Relaxed point defects in Ag2HgGeTe2S2 (C2)

Each is one defect in a periodic cell, named by the atoms that it adds and removes. Nearby atoms may have rearranged, and its site needn't be the most stable one. Unless it was free, the lattice is the bulk crystal's, which may come from another functional.

One interstitial Ge atom (Ag12Ge7Hg6S12Te12, charge +3, atomic moments summing to 0.7 μB), loosely relaxed in r2SCAN+rVV10:
49
Lattice="4.1327 -8.8929 5.4029 4.1327 8.8929 5.4029 -5.0205 0 10.7058" pbc="T T T"
S 0.465 -1.569 1.961
Ag 1.667 3.244 3.591
Ag 1.702 -2.636 3.795
Te -0.24 1.291 4.421
Hg 4.134 -6.289 5.418
Hg 4.141 -0.456 5.422
Te 1.831 4.237 6.176
Te 1.828 -1.648 6.343
Ag -0.171 0.372 6.996
S 4.746 -4.39 7.174
S 4.762 1.527 7.219
S -1.916 -1.391 7.394
Ge 3.024 2.707 7.873
Ge 2.941 -3.357 7.985
Ge 2.869 8.566 8.045
S 1.18 -4.469 8.819
S 1.328 1.402 8.773
Ag -0.889 2.841 8.802
Ag 5.926 0.147 8.918
Ag -0.705 -2.833 9.025
Te 4.049 -1.82 9.805
Te -2.772 1.158 9.984
Te 3.763 4.212 10.025
Hg 1.627 -6.319 10.772
Hg 1.608 -1.22 10.763
Ge 1.623 2.682 10.755
Hg 1.605 6.082 10.765
Te 6.014 1.151 11.534
Te -0.526 4.197 11.491
Te -0.825 -1.868 11.697
Ag 3.975 -2.84 12.45
Ag -2.674 0.109 12.586
S 2.069 -4.46 12.692
S 1.909 1.381 12.724
Ag 4.129 2.824 12.715
Ge 0.299 -3.363 13.536
Ge 0.366 8.578 13.474
Ge 0.219 2.688 13.639
S 5.155 -1.408 14.114
S -1.499 -4.408 14.343
S -1.516 1.503 14.279
Ag 3.446 0.391 14.501
Te 1.418 -1.629 15.15
Te 1.418 4.246 15.311
Hg -0.889 5.57 16.097
Te 3.481 1.288 17.085
Ag 1.547 -2.624 17.686
Ag 1.589 3.267 17.892
S 2.763 -1.559 19.54

One interstitial Ge atom (Ag12Ge7Hg6S12Te12, charge +1, atomic moments summing to 0.7 μB), relaxed in r2SCAN+rVV10:
49
Lattice="4.1327 -8.8929 5.4029 4.1327 8.8929 5.4029 -5.0205 0 10.7058" pbc="T T T"
S 0.419 -1.484 1.917
Ag 1.471 -2.802 3.682
Ag 2.158 3.608 3.725
Te -0.237 1.159 4.617
Hg 4.088 5.559 5.385
Hg 4.16 -0.359 5.464
Te 1.912 -1.787 6.238
Te 1.817 4.258 6.362
S -1.983 -1.651 7.084
S 4.694 1.45 7.322
Ge 4.545 -6.879 7.415
S 4.525 -4.471 7.379
Ag -0.02 -0.108 7.367
Ge 2.917 2.583 8.047
Ge 2.826 -3.218 8.213
Ge 2.739 8.351 8.278
S 1.106 1.525 8.832
Ag -0.892 3.099 8.891
S 1.076 -4.366 8.969
Ag -0.856 -2.674 9.053
Ag 5.991 0.372 9.196
Te -2.679 1.036 9.693
Te 3.988 -1.584 9.91
Te 3.936 4.026 9.965
Hg 1.643 -6.259 10.764
Hg 1.709 -0.233 10.763
Hg 1.589 5.235 10.754
Te -0.59 -1.57 11.569
Te -0.69 3.935 11.591
Te 6.138 1.249 11.882
Ag 3.929 -2.622 12.437
Ag -2.62 0.177 12.441
S 2.111 -4.377 12.631
Ag 4.127 3.152 12.622
S 2.22 1.486 12.746
Ge 0.426 8.408 13.286
Ge 0.357 -3.202 13.368
Ge 0.405 2.548 13.509
S -1.49 -4.238 14.048
S -1.409 1.477 14.278
S 5.139 -1.716 14.393
Ag 3.206 -0.052 14.416
Hg -1.068 -6.57 15.021
Te 1.362 4.237 15.26
Te 1.316 -1.856 15.386
Te 3.56 1.163 16.913
Ag 1.642 3.063 17.757
Ag 1.669 -3.036 17.927
S 2.73 -1.479 19.545

S in place of one Ag atom (Ag11Ge6Hg6S13Te12, charge +1), loosely relaxed in r2SCAN+rVV10:
48
Lattice="4.1327 -8.8929 5.4029 4.1327 8.8929 5.4029 -5.0205 0 10.7058" pbc="T T T"
S 0.35 -1.535 1.798
Ag 1.66 -2.714 3.648
Ag 1.934 3.157 3.646
Te -0.208 1.274 4.43
Hg 3.978 -6.057 5.362
Te 1.91 -1.702 6.242
Te 1.819 4.138 6.257
Ag -0.076 0.251 6.991
S -1.912 -1.475 7.34
S 4.659 1.471 7.253
S 4.677 -4.481 7.358
Ge 2.905 -3.31 8.074
Ge 2.902 2.575 8.064
Ge 2.719 8.622 8.091
S 1.104 -4.396 8.843
S 1.156 1.4 8.841
Ag 5.706 0.088 9.012
Ag -0.725 -2.625 9.227
Ag -0.721 3.042 9.201
Te 3.899 4.253 9.837
Te 3.943 -1.868 9.98
Te -2.942 1.141 10.057
Hg 1.644 -6.283 10.673
Hg 1.734 -0.404 10.8
Hg 1.672 5.61 10.784
Te 5.996 1.235 11.551
Te -0.544 4.221 11.673
Te -0.522 -1.659 11.773
S -3.37 0.01 12.309
Ag 4.182 3.236 12.405
Ag 3.971 -2.939 12.604
S 2.311 1.508 12.639
S 2.149 -4.674 12.832
Ge 0.533 2.589 13.42
Ge 0.38 8.476 13.407
Ge 0.455 -3.347 13.469
S -1.273 1.449 13.998
S -1.428 -4.375 14.137
S 5.162 -1.481 14.261
Ag 3.242 0.198 14.522
Te 1.525 4.186 15.24
Te 1.397 -1.79 15.345
Hg -0.976 5.192 15.724
Hg -0.919 -0.32 15.896
Te 3.532 1.268 17.077
Ag 1.513 3.157 17.822
Ag 1.569 -2.816 17.917
S 2.747 -1.477 19.665

S in place of one Ge atom (Ag12Ge5Hg6S13Te12, charge +2), loosely relaxed in r2SCAN+rVV10:
48
Lattice="4.1327 -8.8929 5.4029 4.1327 8.8929 5.4029 -5.0205 0 10.7058" pbc="T T T"
S 0.411 -1.505 1.661
Ag 1.656 -2.656 3.476
Ag 1.848 3.294 3.663
Te 0.01 1.051 4.478
Hg 3.791 -6.406 5.087
Hg 3.949 -0.255 5.229
Hg 3.937 5.465 5.257
Te 1.366 -1.121 5.769
Te 1.716 4.163 6.295
S 4.587 1.566 7.167
S 4.389 -4.669 7.395
S -1.895 -1.514 7.438
Ag -0.434 0.527 7.44
Ge 2.854 8.419 8.033
S 2.881 -3.465 8.123
Ge 2.884 2.663 8.098
Ag 6.159 0.508 8.747
S 1.411 -4.704 8.87
Ag -0.653 -3.207 8.967
S 1.209 1.506 9.002
Ag -0.866 2.963 9.077
Te -2.932 1.229 9.909
Te 4.015 4.216 9.892
Te 4.297 -1.294 10.172
Hg 1.791 5.541 10.873
Hg 1.817 -0.354 10.965
Hg 1.92 -6.381 11.23
Te -0.468 -1.821 11.46
Te 5.678 0.997 11.602
Te -0.545 4.222 11.555
Ag -2.462 -0.084 12.332
Ag 4.043 3.301 12.515
Ag 4.08 -2.627 12.559
S 2.231 -4.338 12.814
S 2.213 1.532 12.794
Ge 0.39 2.65 13.413
Ge 0.354 -3.271 13.469
Ge 0.368 8.446 13.461
S -1.434 1.516 13.994
S -1.499 -4.354 14.134
S 5.299 -1.505 14.417
Ag 3.169 -0.072 14.473
Te 1.294 4.203 15.304
Te 1.178 -1.778 15.448
Te 3.658 1.159 16.959
Ag 1.699 2.984 17.802
Ag 1.423 -3.184 17.915
S 2.637 -1.52 19.468

S in place of one Ge atom (Ag12Ge5Hg6S13Te12, charge +1, atomic moments summing to 0.7 μB), loosely relaxed in r2SCAN+rVV10:
48
Lattice="4.1327 -8.8929 5.4029 4.1327 8.8929 5.4029 -5.0205 0 10.7058" pbc="T T T"
S 0.474 -1.514 1.7
Ag 1.725 -2.676 3.519
Ag 1.777 3.279 3.766
Te 0.017 0.992 4.537
Hg 3.969 -6.382 5.227
Hg 3.968 5.512 5.225
Hg 3.978 -0.252 5.295
Te 1.422 -1.162 5.827
Te 1.779 4.237 6.347
S 4.651 1.508 7.256
S 4.427 -4.686 7.382
S -1.92 -1.521 7.384
Ag -0.412 0.508 7.451
S 2.787 -3.596 7.997
Ge 2.9 8.462 8.007
Ge 2.914 2.652 8.082
S 1.312 -4.759 8.815
Ag -0.673 -3.146 8.971
S 1.223 1.526 9
Ag -0.805 3.05 9.026
Ag 5.957 0.434 9.101
Te -2.839 1.232 9.846
Te 4.123 -1.578 9.919
Te 4.001 4.21 9.892
Hg 1.838 -0.472 10.847
Hg 1.748 5.549 10.801
Hg 1.889 -6.349 11.101
Te -0.506 -1.816 11.487
Te -0.577 4.229 11.566
Te 5.922 1.249 11.76
Ag -2.472 -0.005 12.338
Ag 4.061 -2.493 12.476
Ag 3.882 3.216 12.465
S 2.133 1.434 12.735
S 2.252 -4.314 12.764
Ge 0.362 -3.294 13.448
Ge 0.366 2.618 13.396
Ge 0.363 8.461 13.443
S -1.464 1.528 14.047
S -1.452 -4.405 14.161
S 5.312 -1.468 14.369
Ag 3.192 -0.017 14.492
Te 1.298 4.176 15.272
Te 1.192 -1.78 15.422
Te 3.645 1.203 16.97
Ag 1.656 3.029 17.822
Ag 1.404 -3.105 17.948
S 2.629 -1.472 19.494

Te in place of one Ag atom (Ag11Ge6Hg6S12Te13, charge +3), relaxed in r2SCAN+rVV10:
48
Lattice="4.1327 -8.8929 5.4029 4.1327 8.8929 5.4029 -5.0205 0 10.7058" pbc="T T T"
Ag 1.813 3.132 3.623
Ag 1.505 -2.692 3.734
Te -0.14 1.113 4.343
Hg 4.318 -0.467 5.699
Te 1.787 4.141 6.216
Te 1.894 -1.703 6.277
Ag -0.046 0.231 7.013
S 4.422 7.071 7.137
S -1.964 -1.406 7.21
S 4.67 -4.418 7.344
S 4.694 1.526 7.351
Ge 2.889 2.651 8.044
Ge 2.82 8.441 7.981
Ge 2.896 -3.3 8.119
S 1.075 1.553 8.795
S 1.1 -4.402 8.92
Ag -0.862 -2.838 8.881
Ag -0.832 3.269 8.972
Ag 5.69 0.087 9.117
Te -2.702 1.234 9.911
Te 3.821 -1.779 10.035
Te 3.887 4.192 9.961
Hg 1.676 -6.394 10.571
Hg 1.669 -0.179 10.69
Hg 1.603 5.609 10.684
Te -0.646 -1.747 11.54
Te 6.062 1.234 11.605
Te -0.632 4.23 11.593
Ag 4.212 3.145 12.529
S 1.943 -4.503 12.634
Ag 3.929 -2.977 12.622
S 2.264 1.512 12.609
Te -2.674 -0.201 12.979
Ge 0.518 2.677 13.33
Ge 0.39 8.552 13.449
Ge 0.277 -3.327 13.542
S 5.17 -1.49 14.204
S -1.527 -4.396 14.272
S -1.178 1.523 14.294
Ag 3.36 0.288 14.463
Te 1.442 -1.721 15.227
Te 1.416 4.165 15.263
Hg -1.059 5.302 15.672
Hg -0.819 -6.251 16.121
Te 3.556 1.273 17.027
Ag 1.541 -2.734 17.817
Ag 1.601 3.132 17.879
S 2.719 -1.443 19.595

Te in place of one Ag atom (Ag11Ge6Hg6S12Te13, charge +1), relaxed in r2SCAN+rVV10:
48
Lattice="4.1327 -8.8929 5.4029 4.1327 8.8929 5.4029 -5.0205 0 10.7058" pbc="T T T"
Ag 1.728 -2.776 3.665
Ag 1.846 3.155 3.668
Te -0.17 1.155 4.416
Hg 4.319 -0.622 5.872
Te 1.873 -1.82 6.318
Te 1.804 4.159 6.25
Ag -0.052 0.157 7.02
S -2.021 -1.465 7.114
S 4.536 7.241 7.165
S 4.686 1.515 7.347
S 4.579 -4.544 7.355
Ge 2.874 8.459 8.001
Ge 2.874 2.622 8.075
Ge 2.862 -3.346 8.165
S 1.046 1.527 8.786
Ag -0.85 -2.68 8.937
Ag -1.123 2.966 8.927
S 1.032 -4.376 8.965
Ag 5.764 0.181 9.146
Te -2.801 0.969 9.815
Te 3.915 4.196 9.885
Te 3.831 -1.727 9.976
Hg 1.683 -6.326 10.658
Hg 1.62 -0.195 10.681
Hg 1.634 5.528 10.682
Te -0.643 4.146 11.462
Te -0.689 -1.63 11.649
Te 5.994 1.237 11.675
Ag 4.008 -2.805 12.536
Ag 4.169 3.252 12.494
S 2.044 -4.41 12.608
S 2.234 1.569 12.605
Te -2.43 0.041 13.276
Ge 0.53 2.796 13.338
Ge 0.316 8.544 13.265
Ge 0.308 -3.326 13.497
S -1.432 -4.495 14.217
S 5.229 -1.486 14.239
Ag 3.3 0.169 14.331
S -0.995 1.673 14.553
Te 1.426 -1.756 15.252
Te 1.36 4.35 15.255
Hg -1.091 5.558 15.833
Hg -0.819 -6.434 16.089
Te 3.5 1.262 16.861
Ag 1.509 -2.984 17.8
Ag 1.602 3.155 17.758
S 2.634 -1.459 19.411

Te in place of one Ag atom (Ag11Ge6Hg6S12Te13, charge +2, atomic moments summing to 0.7 μB), relaxed in r2SCAN+rVV10:
48
Lattice="4.1327 -8.8929 5.4029 4.1327 8.8929 5.4029 -5.0205 0 10.7058" pbc="T T T"
Ag 1.602 -2.736 3.698
Ag 1.798 3.111 3.688
Te -0.152 1.106 4.412
Hg 4.33 -0.554 5.815
Te 1.797 4.177 6.246
Te 1.892 -1.78 6.302
Ag -0.056 0.138 7.059
S 4.478 7.168 7.146
S -2.013 -1.459 7.157
S 4.698 1.534 7.335
S 4.623 -4.51 7.362
Ge 2.849 8.455 7.994
Ge 2.886 -3.339 8.145
Ge 2.886 2.639 8.051
S 1.069 1.537 8.781
Ag -0.822 -2.75 8.895
Ag -0.947 3.146 8.94
S 1.074 -4.397 8.957
Ag 5.74 0.167 9.128
Te -2.737 1.134 9.828
Te 3.901 4.179 9.929
Te 3.835 -1.737 9.981
Hg 1.698 -6.352 10.654
Hg 1.649 -0.189 10.684
Hg 1.607 5.551 10.655
Te -0.645 4.179 11.533
Te -0.678 -1.672 11.583
Te 6.031 1.245 11.647
Ag 4.186 3.197 12.531
S 2.002 -4.425 12.601
Ag 3.963 -2.833 12.556
S 2.247 1.538 12.606
Te -2.565 -0.079 13.151
Ge 0.519 2.725 13.338
Ge 0.346 8.536 13.363
Ge 0.284 -3.318 13.501
S -1.485 -4.442 14.23
S 5.2 -1.479 14.229
Ag 3.308 0.221 14.405
S -1.097 1.595 14.446
Te 1.429 -1.751 15.239
Te 1.393 4.268 15.238
Hg -1.069 5.428 15.747
Hg -0.82 -6.34 16.075
Te 3.534 1.262 16.948
Ag 1.507 -2.882 17.809
Ag 1.616 3.155 17.782
S 2.661 -1.452 19.495

Te in place of one Hg atom (Ag12Ge6Hg5S12Te13, charge +2), loosely relaxed in r2SCAN+rVV10:
48
Lattice="4.1327 -8.8929 5.4029 4.1327 8.8929 5.4029 -5.0205 0 10.7058" pbc="T T T"
S 0.553 -1.527 1.913
Ag 1.747 -2.794 3.695
Ag 1.815 3.075 3.756
Te -0.239 1.21 4.531
Te 4.062 -6.222 5.344
Hg 4.15 -0.422 5.424
Hg 4.135 5.493 5.405
Te 1.863 -1.734 6.26
Te 1.865 4.18 6.289
Ag -0.101 0.189 7.112
S -1.985 -1.522 7.232
S 4.616 1.425 7.347
S 4.674 -4.416 7.532
Ge 2.844 -3.25 8.136
Ge 2.866 2.598 8.106
Ge 2.944 8.392 8.233
S 1.111 -4.433 8.885
S 1.054 1.507 8.862
Ag -0.808 -2.775 9.045
Ag -0.871 3.168 9.024
Ag 5.889 0.234 9.136
Te -2.843 1.136 9.785
Te 3.901 -1.658 9.933
Te 3.918 4.186 9.899
Hg 1.636 -0.285 10.75
Hg 1.625 -6.312 10.767
Hg 1.636 5.451 10.783
Te -0.626 -1.643 11.561
Te -0.655 4.158 11.602
Te 6.044 1.089 11.776
Ag -2.626 0.205 12.408
Ag 4.089 -2.78 12.456
Ag 4.131 3.175 12.47
S 2.158 -4.425 12.615
S 2.198 1.52 12.632
Ge 0.303 8.413 13.296
Ge 0.43 -3.225 13.354
Ge 0.386 2.592 13.421
S -1.403 -4.388 13.927
S -1.358 1.416 14.18
S 5.242 -1.554 14.3
Ag 3.393 0.196 14.346
Te 1.408 -1.712 15.236
Te 1.385 4.201 15.21
Te 3.486 1.193 16.958
Ag 1.459 3.06 17.724
Ag 1.535 -2.819 17.798
S 2.687 -1.521 19.59

Te in place of one Ge atom (Ag12Ge5Hg6S12Te13, charge +2), loosely relaxed in r2SCAN+rVV10:
48
Lattice="4.1327 -8.8929 5.4029 4.1327 8.8929 5.4029 -5.0205 0 10.7058" pbc="T T T"
S 0.444 -1.541 1.735
Ag 1.763 -2.575 3.588
Ag 1.788 3.294 3.672
Te -0.048 1.053 4.434
Hg 3.844 -6.445 5.088
Hg 3.992 -0.306 5.252
Hg 3.951 5.455 5.336
Te 1.508 -1.289 6.004
Te 1.711 4.16 6.299
S 4.57 -4.633 7.226
S 4.573 1.5 7.197
Ag -0.416 0.553 7.266
S -1.913 -1.505 7.362
Te 2.876 -3.167 8.077
Ge 2.868 2.633 8.082
Ge 2.867 8.373 8.103
Ag 6.219 0.572 8.828
S 1.182 -4.677 8.851
Ag -0.805 -3.086 8.995
S 1.17 1.484 8.955
Ag -0.891 2.967 9.008
Te 4.023 4.209 9.816
Te -2.898 1.197 9.902
Te 4.306 -1.18 10.259
Hg 1.761 -0.3 10.941
Hg 1.808 5.46 10.892
Hg 1.894 -6.455 11.055
Te -0.484 -1.797 11.489
Te -0.535 4.155 11.545
Te 5.771 1.03 11.72
Ag -2.488 -0.061 12.383
Ag 3.943 3.29 12.403
Ag 4.028 -2.65 12.574
S 2.206 -4.397 12.724
S 2.19 1.508 12.818
Ge 0.366 -3.317 13.436
Ge 0.357 2.612 13.444
Ge 0.37 8.438 13.45
S -1.489 -4.382 14.127
S -1.47 1.498 14.063
S 5.292 -1.569 14.433
Ag 3.248 -0.047 14.477
Te 1.263 4.177 15.322
Te 1.225 -1.774 15.363
Te 3.626 1.171 16.981
Ag 1.635 2.966 17.838
Ag 1.574 -3.059 17.855
S 2.655 -1.511 19.53

Ag in place of one S atom (Ag13Ge6Hg6S11Te12, charge +1), loosely relaxed in r2SCAN+rVV10:
48
Lattice="4.1327 -8.8929 5.4029 4.1327 8.8929 5.4029 -5.0205 0 10.7058" pbc="T T T"
S 0.497 -1.528 1.968
Ag 1.719 -2.977 3.652
Te -0.131 1.392 4.346
Hg 3.974 -0.171 5.292
Hg 4.107 5.565 5.461
Hg 4.289 -6.688 5.723
Ag 4.285 -3.833 5.967
Te 1.841 4.079 6.075
Te 1.893 -1.786 6.254
Ag -0.024 0.297 6.875
S -1.918 -1.393 7.229
S 4.649 1.49 7.319
Ge 2.849 2.627 8.029
Ge 2.979 -3.403 8.133
Ge 2.861 8.532 8.106
Ag 4.999 -5.23 8.343
S 1.105 1.43 8.775
S 1.116 -4.438 8.85
Ag -0.826 -2.825 8.926
Ag 5.84 0.11 9.015
Ag -0.792 3.074 8.975
Te 3.855 -1.704 9.915
Te -2.607 1.121 9.924
Te 3.832 4.133 9.933
Hg 1.718 -6.243 10.801
Hg 1.609 -0.317 10.803
Hg 1.625 5.609 10.809
Te -0.618 -1.8 11.579
Te 5.943 1.147 11.637
Te -0.606 4.094 11.596
Ag 4.3 -2.801 12.441
Ag -2.493 0.007 12.593
Ag 4.05 3.065 12.555
S 2.263 -4.373 12.689
S 2.096 1.416 12.793
Ge 0.46 -3.289 13.422
Ge 0.406 8.574 13.426
Ge 0.327 2.592 13.532
S -1.228 -4.537 14.234
S -1.574 1.645 14.222
S 5.215 -1.447 14.307
Ag 3.233 0.132 14.609
Te 1.377 4.223 15.295
Te 1.24 -1.791 15.452
Te 3.56 1.342 17.065
Ag 1.493 3.193 17.894
Ag 1.631 -3.045 17.977
S 2.778 -1.48 19.581

Ag in place of one S atom (Ag13Ge6Hg6S11Te12, charge -1), loosely relaxed in r2SCAN+rVV10:
48
Lattice="4.1327 -8.8929 5.4029 4.1327 8.8929 5.4029 -5.0205 0 10.7058" pbc="T T T"
S 0.449 -1.489 1.995
Ag 1.691 -2.925 3.672
Te -0.303 1.431 4.422
Hg 4.005 -0.291 5.341
Hg 4.118 5.675 5.401
Ag 4.508 -3.933 6.042
Te 1.858 4.173 6.001
Te 1.868 -1.809 6.264
Ag -0.093 0.143 6.901
S -2.016 -1.572 7.045
S 4.682 1.503 7.276
Ge 2.863 2.628 7.938
Ge 2.798 8.623 8.061
Ge 2.975 -3.437 8.182
Ag 5.039 -5.156 8.62
S 1.103 1.472 8.686
S 0.949 -4.334 8.808
Ag -1.025 2.914 8.819
Ag -0.867 -2.6 8.998
Ag 5.765 0.153 9.087
Te -2.487 0.764 9.802
Te 3.73 -1.593 9.933
Te 3.861 4.081 9.869
Hg 1.58 5.477 10.62
Hg 1.478 -6.133 10.65
Hg 1.57 -0.156 10.795
Te -0.568 3.921 11.473
Te -0.644 -1.658 11.622
Te 6.238 1.292 11.556
Ag 4.217 -2.766 12.378
Ag 4.199 2.944 12.501
S 2.193 -4.353 12.634
Ag -2.57 0.012 12.775
S 2.168 1.437 12.838
Ge 0.398 8.471 13.312
Ge 0.394 -3.268 13.406
Ge 0.382 2.601 13.534
S 5.179 -1.443 14.242
S -1.268 -4.474 14.281
S -1.452 1.602 14.312
Ag 3.191 0.098 14.676
Te 1.373 4.281 15.286
Te 1.265 -1.892 15.49
Hg -0.019 -6.63 16.984
Te 3.471 1.338 17.106
Ag 1.426 3.35 17.925
Ag 1.795 -3.206 18.014
S 2.71 -1.48 19.53

Ag in place of one S atom (Ag13Ge6Hg6S11Te12, charge -3), loosely relaxed in r2SCAN+rVV10:
48
Lattice="4.1327 -8.8929 5.4029 4.1327 8.8929 5.4029 -5.0205 0 10.7058" pbc="T T T"
S 0.493 -1.577 2.079
Ag 1.646 -3.111 3.766
Te -0.285 1.409 4.372
Te 1.839 4.331 5.42
Hg 4.216 -0.174 5.532
Ag 4.362 -3.824 5.944
Te 2.012 -1.743 6.223
Ag 0.115 0.26 6.866
S -1.874 -1.447 7.045
S 4.736 1.488 7.459
Ge 2.834 2.844 7.883
Ge 2.798 8.499 8.098
Ge 2.908 -3.429 8.256
Ag 4.909 -5.124 8.413
S 1.035 1.614 8.733
S 0.87 -4.337 8.885
Ag -0.856 -2.511 9.031
Ag -0.991 3.127 8.983
Ag 5.826 -0.066 9.076
Te -2.507 0.9 9.801
Te 3.57 -1.512 9.996
Te 3.938 3.936 10.147
Hg 1.221 -0.211 10.5
Hg 1.537 -6.146 10.679
Hg 1.73 5.414 10.788
Te 6.154 1.124 11.598
Te -0.603 4.09 11.601
Te -0.807 -1.725 11.719
Ag 4.365 -2.867 12.298
S 2.21 -4.348 12.617
Ag -2.703 0.198 12.703
S 2.054 1.327 12.741
Ag 4.172 2.755 12.748
Ge 0.485 8.54 13.284
Ge 0.399 -3.292 13.405
Ge 0.368 2.559 13.517
S -1.238 -4.592 14.211
S 5.2 -1.593 14.274
S -1.415 1.537 14.341
Ag 3.268 0.087 14.543
Te 1.466 4.232 15.227
Te 1.339 -1.931 15.472
Hg -0.778 5.618 16.152
Hg -0.236 -6.537 16.811
Te 3.492 1.301 17.017
Ag 1.422 3.295 17.843
Ag 1.58 -3.126 18.185
S 2.881 -1.475 19.53

Ag in place of one Te atom (Ag13Ge6Hg6S12Te11, charge +1), loosely relaxed in r2SCAN+rVV10:
48
Lattice="4.1327 -8.8929 5.4029 4.1327 8.8929 5.4029 -5.0205 0 10.7058" pbc="T T T"
S 0.509 -1.404 1.929
Ge -1.151 -0.181 2.903
Ag 1.679 -2.912 3.464
Ag 1.705 3.218 3.613
Ag -0.145 1.328 4.711
Hg 4.039 -6.388 5.352
Hg 4.112 -0.327 5.433
Hg 4.015 5.64 5.495
Te 1.85 -1.831 6.087
Te 1.756 4.085 6.221
S -1.974 -1.471 7.19
S 4.535 -4.502 7.319
Ag 0.047 -0.075 7.279
S 4.68 1.497 7.276
Ge 2.825 -3.267 8.088
Ge 2.895 2.597 8.06
S 1.09 -4.466 8.821
S 1.113 1.472 8.82
Ag -0.878 -2.836 8.974
Ag 5.891 0.171 8.996
Ag -0.801 3.12 9.034
Te -2.771 1.248 9.837
Te 3.873 -1.686 9.867
Te 3.865 4.168 9.889
Hg 1.583 5.557 10.67
Hg 1.644 -0.317 10.845
Hg 1.646 -6.103 10.87
Te -0.617 -1.773 11.564
Te -0.654 4.179 11.588
Te 6 1.106 11.678
Ag -2.509 0.146 12.386
Ag 4.137 3.053 12.447
Ag 4.134 -2.67 12.452
S 2.22 -4.35 12.728
S 2.112 1.512 12.711
Ge 0.352 -3.3 13.448
Ge 0.318 2.638 13.45
Ge 0.39 8.534 13.432
S -1.391 -4.497 14.167
S -1.484 1.495 14.194
S 5.317 -1.461 14.253
Ag 3.3 0.063 14.365
Te 1.338 -1.749 15.3
Te 1.263 4.253 15.279
Te 3.596 1.184 16.919
Ag 1.673 3.068 17.747
Ag 1.478 -2.92 17.86
S 2.735 -1.505 19.526

Ag in place of one Te atom (Ag13Ge6Hg6S12Te11, charge -1), loosely relaxed in r2SCAN+rVV10:
48
Lattice="4.1327 -8.8929 5.4029 4.1327 8.8929 5.4029 -5.0205 0 10.7058" pbc="T T T"
S 0.486 -1.609 1.74
Ge -0.948 -0.199 2.807
Ag 1.845 3.319 3.293
Ag 1.662 -2.874 3.501
Ag 0.246 1.274 4.515
Hg 3.98 -6.358 5.275
Hg 3.863 5.421 5.426
Hg 4.106 -0.276 5.489
Te 1.803 -1.718 6.095
Te 1.649 3.842 6.096
Ag -0.07 0.112 7.095
S 4.472 -4.405 7.192
S -2.031 -1.543 7.315
S 4.66 1.529 7.33
Ge 2.744 -3.25 8.08
Ge 2.825 2.562 8.095
S 1.154 -4.516 8.898
S 1.14 1.383 8.936
Ag -0.79 -2.93 8.964
Ag -0.873 2.983 8.986
Ag 5.88 0.229 9.076
Te 3.907 -1.719 9.84
Te -2.839 1.156 9.895
Te 3.8 4.209 9.863
Hg 1.546 5.723 10.61
Hg 1.728 -0.377 10.921
Hg 2.277 -6.84 11.47
Te -0.598 4.142 11.533
Te -0.572 -1.785 11.571
Te 5.987 1.144 11.699
Ag 4.238 -2.76 12.432
Ag -2.563 0.004 12.441
Ag 4.146 3.181 12.455
S 2.2 1.503 12.743
S 2.21 -4.294 12.772
Ge 0.383 2.616 13.43
Ge 0.285 8.476 13.438
Ge 0.41 -3.249 13.5
S -1.458 1.492 14.131
S -1.375 -4.43 14.177
S 5.371 -1.38 14.16
Ag 3.383 0.159 14.511
Te 1.331 -1.634 15.343
Te 1.25 4.234 15.271
Te 3.585 1.257 17.045
Ag 1.542 -2.966 17.818
Ag 1.629 3.14 17.771
S 2.648 -1.565 19.577

Ag in place of one Te atom (Ag13Ge6Hg6S12Te11, charge -3), loosely relaxed in r2SCAN+rVV10:
48
Lattice="4.1327 -8.8929 5.4029 4.1327 8.8929 5.4029 -5.0205 0 10.7058" pbc="T T T"
Ge -1.114 -0.156 2.673
Ag 1.66 -2.678 3.57
Ag 2.127 3.098 3.7
Ag 0.276 1.062 4.42
Hg 3.981 5.495 5.319
Hg 4.124 -6.333 5.479
Hg 4.112 -0.35 5.691
Te 1.477 -1.018 5.777
Te 1.751 4.049 6.256
Ag -0.417 0.739 7.128
S 4.521 7.301 7.081
S -1.929 -1.408 7.302
S 4.727 1.652 7.357
S 4.57 -4.934 7.617
Ge 2.606 -3.488 7.725
Ge 2.896 2.663 8.167
Ag 5.667 -0.075 8.904
S 1.052 -4.629 8.989
Ag -0.747 -2.876 8.974
S 1.232 1.419 8.961
Ag -0.882 2.934 9.033
Te 3.832 -2.015 9.721
Te -2.823 1.082 9.926
Te 3.878 4.3 9.971
Hg 1.654 5.883 10.585
Hg 2.255 -6.432 10.817
Hg 1.832 -0.512 10.849
Te 5.977 1.079 11.43
Te -0.429 4.185 11.501
Te -0.576 -1.736 11.627
Ag 4.001 -2.735 12.419
Ag 4.257 3.061 12.462
Ag -2.66 -0.018 12.633
S 2.291 1.41 12.695
S 2.101 -4.362 12.855
Ge 0.527 2.601 13.355
Ge 0.307 8.513 13.38
Ge 0.35 -3.227 13.574
S 5.236 -1.372 14.094
S -1.176 1.384 14.115
S -1.438 -4.354 14.306
Ag 3.206 0.085 14.616
Te 1.342 4.22 15.24
Te 1.293 -1.776 15.541
Te 3.623 1.321 17.037
Ag 1.72 3.224 17.826
Ag 1.443 -3.353 17.918
S 2.677 -1.617 19.412
